Relaxed surfaces of Ge3Co3LaK (P4/nmm)

Miller indices refer to the conventional cell with roughly a = 4.2 Å, c = 17.1 Å. A slab's termination, or an adsorbate's site, needn't be the most stable one. Unless it was free, the lattice is the bulk crystal's, which may come from another functional.

A (001) slab (12 Co, 12 Ge, 4 K and 4 La atoms), relaxed in r2SCAN+rVV10:
32
Lattice="5.9004 0 0 0 5.9015 0 0 0 30.7199" pbc="T T F"
K 1.475 2.938 7.694
K 4.425 5.889 7.694
Ge 4.425 2.942 9.368
Ge 1.475 5.893 9.368
Co 0.015 1.477 10.455
Co 2.935 1.477 10.455
Co 2.965 4.428 10.455
Co 5.885 4.428 10.455
Ge 4.425 0.013 11.698
Ge 1.475 2.964 11.698
La 4.425 2.925 12.947
La 1.475 5.875 12.947
Co 1.475 2.94 14.126
Co 4.425 5.89 14.126
Ge 0.013 1.45 15.36
Ge 2.937 1.45 15.36
Ge 2.964 4.4 15.36
Ge 5.887 4.4 15.36
Co 4.425 2.91 16.594
Co 1.475 5.861 16.594
La 1.475 2.925 17.773
La 4.425 5.876 17.773
Ge 4.425 2.886 19.022
Ge 1.475 5.837 19.022
Co 0.015 1.422 20.265
Co 2.935 1.422 20.265
Co 2.965 4.373 20.265
Co 5.885 4.373 20.265
Ge 1.475 2.908 21.352
Ge 4.425 5.858 21.352
K 4.425 2.912 23.026
K 1.475 5.863 23.026

A (101) slab (36 Co, 36 Ge, 12 K and 12 La atoms), relaxed in r2SCAN+rVV10:
96
Lattice="8.3452 0 0 4.1552 17.8992 0 0 0 28.6054" pbc="T T F"
Ge 5.244 10.715 7.574
Ge 9.416 10.715 7.574
Co 3.155 11.112 8.289
Co 7.327 11.112 8.289
La 5.242 13.691 8.656
La 9.414 13.691 8.656
K 3.133 8.195 8.817
K 7.305 8.195 8.817
Ge 7.314 15.951 9.122
Ge 11.487 15.951 9.122
Co 5.218 17.113 9.565
Co 9.39 17.113 9.565
Co 5.219 10.788 9.966
Co 9.392 10.788 9.966
Ge 1.064 1.523 10.417
Ge 5.236 1.523 10.417
K 5.23 4.773 10.431
K 9.403 4.773 10.431
Ge 3.136 11.964 10.417
Ge 7.309 11.964 10.417
Co 7.272 14.283 10.895
Co 11.445 14.283 10.895
Co 3.142 2.411 11.013
Co 7.314 2.411 11.013
Ge 5.198 15.377 11.284
Ge 9.37 15.377 11.284
Ge 5.21 9.03 11.535
Ge 9.382 9.03 11.535
Co 3.123 10.08 11.903
Co 7.296 10.08 11.903
La 7.3 17.656 11.976
La 11.472 17.656 11.976
La 5.204 12.482 12.677
La 9.377 12.482 12.677
Co 1.041 2.212 12.767
Co 5.213 2.212 12.767
Ge 3.127 3.297 13.102
Ge 7.299 3.297 13.102
K 3.118 6.844 13.106
K 7.291 6.844 13.106
Ge 7.28 14.766 13.302
Ge 11.453 14.766 13.302
Co 5.191 15.976 13.608
Co 9.364 15.976 13.608
Co 5.211 9.504 13.855
Co 9.384 9.504 13.855
Ge 3.129 10.69 14.24
Ge 7.302 10.69 14.24
Ge 1.02 0.43 14.366
Ge 5.193 0.43 14.366
Co 3.111 1.616 14.75
Co 7.284 1.616 14.75
Co 3.113 13.043 14.998
Co 7.286 13.043 14.998
Ge 5.197 14.253 15.303
Ge 9.37 14.253 15.303
K 1.032 4.276 15.5
K 5.204 4.276 15.5
Ge 5.196 7.823 15.503
Ge 9.368 7.823 15.503
Co 3.109 8.908 15.838
Co 7.281 8.908 15.838
La 7.273 16.537 15.928
La 11.446 16.537 15.928
La 5.177 11.363 16.63
La 9.35 11.363 16.63
Co 1.026 1.04 16.702
Co 5.199 1.04 16.702
Ge 3.113 2.09 17.071
Ge 7.285 2.09 17.071
Ge 7.28 13.642 17.322
Ge 11.452 13.642 17.322
Co 5.18 8.709 17.593
Co 9.353 8.709 17.593
Co 5.205 14.737 17.711
Co 9.378 14.737 17.711
K 3.092 6.347 18.174
K 7.264 6.347 18.174
Ge 3.086 9.597 18.188
Ge 7.258 9.597 18.188
Ge 5.168 17.055 18.189
Ge 9.341 17.055 18.189
Co 3.103 0.332 18.639
Co 7.276 0.332 18.639
Co 3.087 11.906 19.041
Co 7.259 11.906 19.041
Ge 5.163 13.069 19.484
Ge 9.336 13.069 19.484
K 1.017 2.925 19.788
K 5.189 2.925 19.788
La 7.236 15.329 19.95
La 11.408 15.329 19.95
Co 0.995 0.008 20.316
Co 5.167 0.008 20.316
Ge 3.078 0.405 21.031
Ge 7.251 0.405 21.031

A (100) slab (36 Co, 36 Ge, 12 K and 12 La atoms), relaxed in r2SCAN+rVV10:
96
Lattice="8.3452 0 0 -0.0182 17.4105 0 0 0 26.125" pbc="T T F"
K 1.091 6.953 7.142
K 5.264 6.953 7.142
Ge 1.073 11.708 7.731
Ge 5.246 11.708 7.731
Ge 3.246 17.289 7.687
Ge 7.418 17.289 7.687
Co 1.164 1.132 7.756
Co 5.337 1.132 7.756
Ge 1.083 3.637 7.874
Ge 5.255 3.637 7.874
La 1.142 14.914 7.921
La 5.315 14.914 7.921
Co 3.163 4.647 8.215
Co 7.336 4.647 8.215
Co 3.158 12.377 8.263
Co 7.331 12.377 8.263
K 3.148 9.771 9.737
K 7.32 9.771 9.737
Co 3.07 16.178 9.841
Co 7.242 16.178 9.841
La 3.148 2.365 9.886
La 7.321 2.365 9.886
Ge 1.005 17.346 9.93
Ge 5.178 17.346 9.93
Co 1.061 4.944 9.953
Co 5.233 4.944 9.953
Ge 3.143 6.11 9.951
Ge 7.315 6.11 9.951
Co 1.06 12.557 9.986
Co 5.233 12.557 9.986
Ge 3.159 13.785 10.085
Ge 7.332 13.785 10.085
Co 1.034 1.208 11.958
Co 5.207 1.208 11.958
Ge 1.023 3.678 11.991
Ge 5.195 3.678 11.991
Co 3.115 4.931 11.998
Co 7.287 4.931 11.998
K 1.035 7.619 11.996
K 5.207 7.619 11.996
Ge 1.052 11.385 12.035
Ge 5.225 11.385 12.035
Ge 3.107 17.375 12.029
Ge 7.28 17.375 12.029
Co 3.141 12.479 12.09
Co 7.314 12.479 12.09
La 1.04 14.998 12.088
La 5.213 14.998 12.088
La 3.11 2.435 14.037
La 7.283 2.435 14.037
Co 1.009 4.954 14.035
Co 5.182 4.954 14.035
Ge 1.043 0.057 14.096
Ge 5.216 0.057 14.096
Ge 3.098 6.047 14.09
Ge 7.271 6.047 14.09
K 3.115 9.813 14.129
K 7.288 9.813 14.129
Co 1.036 12.502 14.127
Co 5.208 12.502 14.127
Ge 3.128 13.754 14.134
Ge 7.3 13.754 14.134
Co 3.116 16.224 14.167
Co 7.288 16.224 14.167
Ge 0.991 3.648 16.04
Ge 5.164 3.648 16.04
Co 3.09 4.875 16.139
Co 7.263 4.875 16.139
Ge 3.145 0.086 16.195
Ge 7.318 0.086 16.195
Ge 1.008 11.322 16.174
Ge 5.18 11.322 16.174
Co 3.09 12.488 16.172
Co 7.262 12.488 16.172
La 1.002 15.067 16.239
La 5.175 15.067 16.239
Co 1.081 1.254 16.284
Co 5.253 1.254 16.284
K 1.003 7.661 16.388
K 5.175 7.661 16.388
Co 0.992 5.056 17.862
Co 5.165 5.056 17.862
Co 0.987 12.786 17.91
Co 5.16 12.786 17.91
La 3.008 2.519 18.204
La 7.181 2.519 18.204
Ge 3.068 13.796 18.25
Ge 7.24 13.796 18.25
Ge 0.905 0.144 18.438
Ge 5.077 0.144 18.438
Ge 3.077 5.725 18.394
Ge 7.25 5.725 18.394
Co 2.986 16.3 18.369
Co 7.159 16.3 18.369
K 3.059 10.479 18.982
K 7.232 10.479 18.982

A (112) slab (36 Co, 36 Ge, 12 K and 12 La atoms, net moment 0.2 μB), relaxed in r2SCAN+rVV10:
96
Lattice="5.9004 0 0 0 18.3752 0 0 0 32.0185" pbc="T T F"
K 4.425 10.987 7.121
Co 0.34 3.969 8.304
Co 2.61 3.969 8.304
Co 4.425 0.11 8.38
La 1.475 1.413 8.46
Ge 1.475 11.19 8.564
Ge 4.425 2.514 8.825
Ge 0.175 17.016 9.044
Ge 2.775 17.016 9.044
K 4.425 6.459 9.183
Ge 4.425 13.252 9.52
La 1.475 14.259 9.649
Co 4.425 15.559 9.857
Ge 1.475 5.114 9.981
Co 0.015 11.577 10.262
Co 2.936 11.577 10.262
K 1.475 8.517 10.504
Co 0.005 3.323 10.755
Co 2.946 3.323 10.755
Co 1.475 17.762 10.953
Ge 4.425 10.03 11.143
La 4.425 0.511 11.265
Ge 1.475 1.668 11.729
Ge 3.004 16.082 11.776
Ge 5.847 16.082 11.776
Ge 1.475 12.257 12.03
Ge 4.425 3.879 12.483
La 4.425 13.352 12.535
Co 1.475 14.55 12.769
Co 0.013 10.514 12.938
Co 2.937 10.514 12.938
K 1.475 5.369 13.062
K 4.425 7.486 13.297
Co 2.965 2.329 13.524
Co 5.885 2.329 13.524
Co 4.425 16.74 13.641
Ge 1.475 8.964 13.938
La 1.475 17.876 14.035
Ge 4.425 0.67 14.504
Ge 0.048 15.112 14.637
Ge 2.903 15.112 14.637
Ge 4.425 11.161 14.754
La 1.475 12.321 15.206
Ge 1.475 2.87 15.286
Co 4.425 13.46 15.545
K 4.425 4.305 15.738
Co 2.96 9.493 15.706
Co 5.89 9.493 15.706
Co 0.01 1.334 16.313
Co 2.94 1.334 16.313
K 1.475 6.522 16.281
Co 1.475 15.742 16.473
Ge 4.425 7.957 16.732
La 4.425 16.881 16.813
Ge 1.475 18.041 17.265
Ge 2.998 14.09 17.381
Ge 5.853 14.09 17.381
Ge 1.475 10.156 17.514
La 4.425 11.326 17.983
Ge 4.425 1.862 18.08
Co 1.475 12.462 18.378
Co 0.015 8.497 18.495
Co 2.935 8.497 18.495
K 1.475 3.341 18.722
K 4.425 5.458 18.956
Co 2.963 0.312 19.08
Co 5.887 0.312 19.08
Co 4.425 14.652 19.249
Ge 1.475 6.948 19.535
La 1.475 15.85 19.484
Ge 4.425 16.945 19.989
Ge 0.053 13.12 20.243
Ge 2.897 13.12 20.243
Ge 4.425 9.159 20.289
La 1.475 10.316 20.754
Ge 1.475 0.796 20.876
Co 4.425 11.44 21.065
Co 2.955 7.504 21.263
Co 5.896 7.504 21.263
K 4.425 2.31 21.515
Co 2.965 17.625 21.756
Co 5.886 17.625 21.756
Ge 4.425 5.713 22.037
Co 1.475 13.643 22.162
La 4.425 14.943 22.369
Ge 1.475 15.95 22.498
K 1.475 4.368 22.836
Ge 3.125 12.186 22.974
Ge 5.725 12.186 22.974
Ge 1.475 8.313 23.194
Ge 4.425 18.012 23.454
La 4.425 9.414 23.559
Co 1.475 10.717 23.638
Co 3.291 6.858 23.714
Co 5.56 6.858 23.714
K 1.475 18.215 24.898

A (102) slab (48 Co, 48 Ge, 16 K and 16 La atoms), relaxed in r2SCAN+rVV10 with the first 72 atoms held:
128
Lattice="8.3452 0 0 -0.0166 19.2993 0 0 0 34.0275" pbc="T T F"
K 3.121 3.951 12.809
K 7.293 3.951 12.809
La 1.023 9.469 13.149
La 5.196 9.469 13.149
La 3.11 14.726 13.35
La 7.283 14.726 13.35
K 1.029 0.946 13.69
K 5.201 0.946 13.69
Co 1.055 6.33 13.948
Co 5.227 6.33 13.948
Ge 3.099 11.652 14.181
Ge 7.271 11.652 14.181
Ge 3.138 7.457 14.466
Ge 7.311 7.457 14.466
Co 1.013 16.956 14.452
Co 5.185 16.956 14.452
Co 1.012 12.758 14.735
Co 5.184 12.758 14.735
Ge 3.095 17.963 14.915
Ge 7.267 17.963 14.915
Ge 1.037 4.433 15.348
Ge 5.21 4.433 15.348
Co 3.121 9.637 15.529
Co 7.293 9.637 15.529
Co 3.12 5.439 15.811
Co 7.292 5.439 15.811
Ge 0.994 14.939 15.797
Ge 5.166 14.939 15.797
Ge 1.033 10.743 16.082
Ge 5.206 10.743 16.082
Co 3.078 16.065 16.316
Co 7.25 16.065 16.316
K 3.12 2.15 16.573
K 7.292 2.15 16.573
La 1.022 7.669 16.913
La 5.195 7.669 16.913
La 3.109 12.926 17.114
La 7.282 12.926 17.114
K 1.011 18.445 17.454
K 5.184 18.445 17.454
Co 1.054 4.53 17.712
Co 5.226 4.53 17.712
Ge 3.098 9.852 17.945
Ge 7.27 9.852 17.945
Ge 3.137 5.657 18.231
Ge 7.31 5.657 18.231
Co 1.012 15.156 18.216
Co 5.184 15.156 18.216
Co 1.011 10.958 18.499
Co 5.183 10.958 18.499
Ge 3.094 16.162 18.679
Ge 7.267 16.162 18.679
Ge 1.037 2.633 19.113
Ge 5.209 2.633 19.113
Co 3.12 7.837 19.293
Co 7.292 7.837 19.293
Co 3.119 3.639 19.575
Co 7.291 3.639 19.575
Ge 0.993 13.138 19.561
Ge 5.166 13.138 19.561
Ge 1.033 8.943 19.847
Ge 5.205 8.943 19.847
Co 3.077 14.265 20.08
Co 7.249 14.265 20.08
K 3.119 0.35 20.337
K 7.292 0.35 20.337
La 1.021 5.869 20.677
La 5.194 5.869 20.677
La 3.108 11.126 20.879
La 7.281 11.126 20.879
K 1.011 16.644 21.219
K 5.183 16.644 21.219
Ge 1.144 8.438 7.853
Ge 5.317 8.438 7.853
Co 3.217 8.604 8.711
Co 7.39 8.604 8.711
K 3.138 5.596 8.885
K 7.31 5.596 8.885
La 1.016 11.305 9.454
La 5.189 11.305 9.454
Co 1.052 8.195 10.213
Co 5.225 8.195 10.213
Ge 3.081 13.487 10.24
Ge 7.254 13.487 10.24
Ge 3.126 9.35 10.882
Ge 7.298 9.35 10.882
Co 0.98 14.556 10.869
Co 5.153 14.556 10.869
Ge 1.034 6.264 11.579
Ge 5.207 6.264 11.579
Co 3.095 11.548 11.718
Co 7.268 11.548 11.718
Co 3.112 7.247 12.047
Co 7.285 7.247 12.047
Ge 1.027 16.737 12.03
Ge 5.2 16.737 12.03
Ge 1.022 12.567 12.316
Ge 5.195 12.567 12.316
Co 3.099 17.562 12.695
Co 7.272 17.562 12.695
Co 1.032 3.033 21.332
Co 5.205 3.033 21.332
Ge 3.109 8.028 21.712
Ge 7.282 8.028 21.712
Ge 3.104 3.858 21.998
Ge 7.277 3.858 21.998
Co 1.019 13.349 21.981
Co 5.192 13.349 21.981
Co 1.036 9.047 22.309
Co 5.208 9.047 22.309
Ge 3.097 14.331 22.449
Ge 7.27 14.331 22.449
Ge 1.006 11.245 23.145
Ge 5.178 11.245 23.145
Co 3.151 6.039 23.158
Co 7.324 6.039 23.158
Ge 1.05 7.108 23.788
Ge 5.223 7.108 23.788
Co 3.079 12.4 23.814
Co 7.252 12.4 23.814
La 3.115 9.29 24.574
La 7.288 9.29 24.574
K 0.994 14.999 25.142
K 5.166 14.999 25.142
Co 0.914 11.991 25.317
Co 5.086 11.991 25.317
Ge 2.987 12.157 26.174
Ge 7.16 12.157 26.174

A (112) slab (36 Co, 36 Ge, 12 K and 12 La atoms, net moment 1.3 μB), relaxed in r2SCAN+rVV10 with the first 50 atoms held:
96
Lattice="5.9004 0 0 0 18.3752 0 0 0 34.0112" pbc="T T F"
K 1.475 8.406 12.383
La 4.425 0.401 12.786
Ge 4.425 9.858 12.868
Ge 1.475 1.569 13.224
Ge 2.965 16.016 13.412
Ge 5.885 16.016 13.412
Ge 1.475 12.088 13.6
Ge 4.425 3.8 13.955
La 4.425 13.257 14.038
K 1.475 5.252 14.44
Co 1.475 14.378 14.399
Co 0.015 10.438 14.611
Co 2.935 10.438 14.611
Co 2.965 2.276 15.008
Co 5.886 2.276 15.008
K 4.425 7.462 15.179
Co 4.425 16.711 15.221
La 1.475 17.833 15.581
Ge 1.475 8.914 15.664
Ge 4.425 0.626 16.02
Ge 0.015 15.073 16.208
Ge 2.935 15.073 16.208
Ge 4.425 11.145 16.395
Ge 1.475 2.856 16.751
La 1.475 12.313 16.834
K 4.425 4.308 17.236
Co 4.425 13.434 17.194
Co 2.965 9.494 17.407
Co 5.886 9.494 17.407
Co 0.015 1.332 17.804
Co 2.935 1.332 17.804
K 1.475 6.519 17.975
Co 1.475 15.768 18.016
La 4.425 16.889 18.377
Ge 4.425 7.971 18.46
Ge 1.475 18.057 18.815
Ge 2.965 14.129 19.003
Ge 5.885 14.129 19.003
Ge 1.475 10.201 19.191
Ge 4.425 1.913 19.547
La 4.425 11.369 19.629
K 1.475 3.365 20.032
Co 1.475 12.491 19.99
Co 0.015 8.551 20.203
Co 2.935 8.551 20.203
Co 2.965 0.389 20.6
Co 5.886 0.389 20.6
K 4.425 5.575 20.77
Co 4.425 14.824 20.812
La 1.475 15.945 21.173
Ge 3.07 17.997 7.939
Ge 5.781 17.997 7.939
Ge 1.475 14.115 8.143
La 4.425 15.136 8.401
Co 1.475 16.42 8.557
K 4.425 9.908 8.748
Co 0.224 12.496 9.337
Co 2.726 12.496 9.337
Co 4.425 0.556 9.586
La 1.475 1.541 9.983
Ge 1.475 10.718 10.162
Ge 2.958 17.122 10.47
Ge 5.892 17.122 10.47
K 4.425 5.91 10.622
Ge 4.425 2.574 10.685
Ge 4.425 13.164 10.86
Ge 1.475 4.63 11.096
La 1.475 14.335 11.268
Co 4.425 15.517 11.554
Co 3.003 11.403 11.827
Co 5.848 11.403 11.827
Co 0.075 3.247 12.304
Co 2.875 3.247 12.304
Co 1.475 17.649 12.325
Ge 1.475 6.766 21.027
Ge 4.425 17.09 21.605
Ge 0.033 13.202 21.747
Ge 2.917 13.202 21.747
Ge 4.425 9.383 21.986
Ge 1.475 0.932 22.35
La 1.475 10.522 22.508
Co 0.326 7.874 22.702
Co 2.624 7.874 22.702
Co 4.425 11.705 22.755
K 4.425 2.657 22.891
Co 0.009 17.802 23.377
Co 2.941 17.802 23.377
Co 1.475 13.775 23.548
La 4.425 14.83 23.934
Ge 4.425 8.018 24.186
Ge 1.475 16.022 24.378
Ge 4.425 0.361 25.074
Co 3.271 16.841 25.715
Co 5.58 16.841 25.715
K 1.475 8.038 25.843
K 1.475 1.329 25.983

A (112) slab (48 Co, 48 Ge, 16 K and 16 La atoms, net moment 0.4 μB), relaxed in r2SCAN+rVV10 with the first 53 atoms held:
128
Lattice="5.9004 0 0 0 18.3752 0 0 0 39.6029" pbc="T T F"
K 4.425 7.462 15.179
Co 4.425 16.711 15.221
La 1.475 17.833 15.581
Ge 1.475 8.914 15.664
Ge 4.425 0.626 16.02
Ge 0.015 15.073 16.208
Ge 2.935 15.073 16.208
Ge 4.425 11.145 16.395
Ge 1.475 2.856 16.751
La 1.475 12.313 16.834
K 4.425 4.308 17.236
Co 4.425 13.434 17.194
Co 2.965 9.494 17.407
Co 5.886 9.494 17.407
Co 0.015 1.332 17.804
Co 2.935 1.332 17.804
K 1.475 6.519 17.975
Co 1.475 15.768 18.016
La 4.425 16.889 18.377
Ge 4.425 7.971 18.46
Ge 1.475 18.057 18.815
Ge 2.965 14.129 19.003
Ge 5.885 14.129 19.003
Ge 1.475 10.201 19.191
Ge 4.425 1.913 19.547
La 4.425 11.369 19.629
K 1.475 3.365 20.032
Co 1.475 12.491 19.99
Co 0.015 8.551 20.203
Co 2.935 8.551 20.203
Co 2.965 0.389 20.6
Co 5.886 0.389 20.6
K 4.425 5.575 20.77
Co 4.425 14.824 20.812
La 1.475 15.945 21.173
Ge 1.475 7.027 21.255
Ge 4.425 17.114 21.611
Ge 0.015 13.186 21.799
Ge 2.935 13.186 21.799
Ge 4.425 9.258 21.987
Ge 1.475 0.969 22.343
La 1.475 10.426 22.425
K 4.425 2.421 22.828
Co 4.425 11.547 22.786
Co 2.965 7.607 22.999
Co 5.886 7.607 22.999
Co 0.015 17.821 23.395
Co 2.935 17.821 23.395
K 1.475 4.632 23.566
Co 1.475 13.88 23.608
La 4.425 15.002 23.969
Ge 4.425 6.083 24.051
Ge 1.475 16.17 24.407
Ge 3.07 18.003 7.954
Ge 5.781 18.003 7.954
Ge 1.475 14.128 8.154
La 4.425 15.148 8.415
Co 1.475 16.427 8.567
K 4.425 9.944 8.703
Co 0.243 12.497 9.351
Co 2.707 12.497 9.351
Co 4.425 0.54 9.606
La 1.475 1.534 10.007
Ge 1.475 10.687 10.149
K 4.425 5.795 10.448
Ge 2.96 17.123 10.488
Ge 5.891 17.123 10.488
Ge 4.425 2.521 10.748
Ge 4.425 13.17 10.855
Ge 1.475 4.617 11.121
La 1.475 14.351 11.285
Co 4.425 15.521 11.582
Co 2.993 11.401 11.812
Co 5.857 11.401 11.812
K 1.475 8.243 12.231
Co 0.085 3.229 12.335
Co 2.866 3.229 12.335
Co 1.475 17.631 12.334
La 4.425 0.346 12.854
Ge 4.425 9.883 12.859
Ge 1.475 1.528 13.225
Ge 2.958 16.032 13.45
Ge 5.892 16.032 13.45
Ge 1.475 12.093 13.578
Ge 4.425 3.791 13.976
La 4.425 13.265 14.025
K 1.475 5.318 14.424
Co 1.475 14.377 14.416
Co 0.019 10.436 14.602
Co 2.931 10.436 14.602
Co 2.954 2.259 15.021
Co 5.896 2.259 15.021
Ge 2.98 12.257 24.582
Ge 5.871 12.257 24.582
Ge 1.475 8.335 24.748
La 4.425 9.491 25.118
Ge 4.425 18.371 25.159
Co 1.475 10.639 25.602
K 1.475 1.5 25.738
Co 0.105 6.661 25.717
Co 2.845 6.661 25.717
Co 2.972 16.838 26.211
Co 5.879 16.838 26.211
Co 4.425 12.912 26.405
Ge 1.475 5.047 26.847
La 1.475 14.023 26.753
K 4.425 3.867 26.852
Ge 4.425 15.162 27.211
Ge 4.425 7.369 27.3
Ge 3.048 11.235 27.364
Ge 5.803 11.235 27.364
La 1.475 8.656 27.84
Ge 1.475 17.372 27.966
K 4.425 0.635 28.483
Co 4.425 9.568 28.536
Co 0.295 6.169 28.586
Co 2.655 6.169 28.586
Co 0.014 15.859 28.991
Co 2.936 15.859 28.991
Co 1.475 11.769 29.072
La 4.425 12.94 29.59
Ge 4.425 7.467 29.803
Ge 1.475 14.037 29.966
Ge 4.425 16.791 30.702
Co 3.257 14.898 31.315
Co 5.594 14.898 31.315
K 1.475 8.481 31.369
K 1.475 17.775 31.627

A (110) slab (24 Co, 24 Ge, 8 K and 8 La atoms), relaxed in r2SCAN+rVV10:
64
Lattice="5.9004 0 0 0 17.4105 0 0 0 27.443" pbc="T T F"
Co 3.268 4.634 8.101
Co 5.583 4.624 8.139
Ge 5.899 17.045 8.059
K 4.425 10.606 8.298
K 1.465 7.565 8.654
Ge 1.485 3.398 9.121
Co 1.5 0.965 9.179
La 4.411 2.158 9.159
Ge 4.413 6.286 9.244
Co 4.393 15.843 9.334
La 1.517 14.671 9.439
Ge 1.48 11.427 9.513
Ge 4.44 13.564 9.714
Co 2.952 4.837 10.582
Co 5.889 4.829 10.585
Ge 0.001 17.225 10.749
Ge 2.96 17.209 10.7
Co 0.047 12.402 11.066
Co 2.904 12.395 11.076
Ge 1.471 6.021 11.984
K 4.424 7.759 11.983
Co 4.435 1.12 12.139
La 1.471 2.344 12.087
Ge 4.422 3.58 12.054
Co 1.455 16.124 12.277
K 1.478 9.805 12.393
Ge 1.477 13.713 12.47
La 4.428 14.955 12.466
Ge 4.424 11.406 12.551
Co 2.948 4.906 13.446
Co 5.895 4.905 13.444
Ge 0.039 0.02 13.75
Ge 2.911 0.011 13.694
Co 0.001 12.536 13.998
Co 2.954 12.538 14
Ge 4.426 6.036 14.893
La 4.422 2.487 14.978
Ge 1.472 3.729 14.974
K 1.471 7.637 15.051
Co 1.495 1.318 15.167
Co 4.415 16.322 15.305
Ge 4.427 13.862 15.39
La 1.478 15.098 15.358
K 4.426 9.683 15.461
Ge 1.479 11.421 15.46
Co 0.045 5.047 16.369
Co 2.903 5.04 16.379
Ge 2.948 0.217 16.695
Ge 5.89 0.233 16.744
Co 2.961 12.613 16.86
Co 5.898 12.605 16.862
Ge 4.41 3.878 17.731
Ge 1.47 6.015 17.931
La 1.433 2.771 18.005
Co 4.457 1.599 18.11
Ge 4.437 11.156 18.2
Ge 1.465 14.044 18.323
La 4.439 15.284 18.285
Co 1.449 16.477 18.265
K 1.484 9.878 18.79
K 4.425 6.836 19.146
Co 3.267 12.819 19.305
Co 5.582 12.808 19.343
Ge 2.951 0.397 19.386

A (110) slab (24 Co, 24 Ge, 8 K and 8 La atoms, net moment 0.6 μB), relaxed in r2SCAN+rVV10 with the first 32 atoms held:
64
Lattice="5.9004 0 0 0 17.4105 0 0 0 26.0266" pbc="T T F"
Co 1.475 1.245 10.821
La 4.425 2.423 10.803
Ge 1.475 3.67 10.843
Ge 4.425 6.018 10.819
K 1.475 7.549 10.812
K 4.425 9.879 10.801
Ge 1.475 11.41 10.794
Ge 4.425 13.757 10.771
La 1.475 15.005 10.811
Co 4.425 16.183 10.792
Ge 2.965 0.011 12.282
Ge 5.885 0.011 12.282
Co 2.965 4.913 12.305
Co 5.886 4.913 12.305
Co 2.965 12.519 12.259
Co 5.886 12.519 12.259
Ge 4.425 11.414 13.745
Ge 1.475 13.762 13.722
Co 1.475 16.187 13.743
Co 4.425 1.25 13.772
La 1.475 2.428 13.754
Ge 4.425 3.675 13.793
Ge 1.475 6.022 13.77
K 4.425 7.553 13.763
K 1.475 9.884 13.752
La 4.425 15.009 13.761
Ge 0.015 0.015 15.233
Ge 2.935 0.015 15.233
Co 0.015 12.524 15.21
Co 2.935 12.524 15.21
Co 0.015 4.917 15.256
Co 2.935 4.917 15.256
K 1.475 10.581 6.924
K 4.425 6.866 6.979
Co 4.425 1.245 7.849
Ge 1.475 5.744 7.872
Ge 4.425 11.627 7.871
La 4.425 14.937 7.856
Co 1.475 16.145 7.901
La 1.475 2.44 7.953
Ge 4.425 3.641 7.992
Ge 1.475 13.802 7.954
Ge 2.968 17.409 9.273
Ge 5.883 17.409 9.273
Co 2.951 4.858 9.398
Co 5.899 4.858 9.398
Co 0.016 12.555 9.353
Co 2.934 12.555 9.353
Ge 1.475 11.037 16.533
La 4.425 2.452 16.639
Ge 4.425 6.41 16.572
Ge 4.425 13.791 16.705
Co 4.425 16.126 16.658
Ge 1.475 3.578 16.797
La 1.475 15.064 16.774
Co 1.475 1.203 16.879
K 1.475 7.537 17.346
K 4.425 9.919 17.375
Co 0.327 12.625 17.733
Co 2.624 12.625 17.733
Co 3.27 4.821 17.771
Co 5.581 4.821 17.771
Ge 3.111 0.033 18.052
Ge 5.74 0.033 18.052
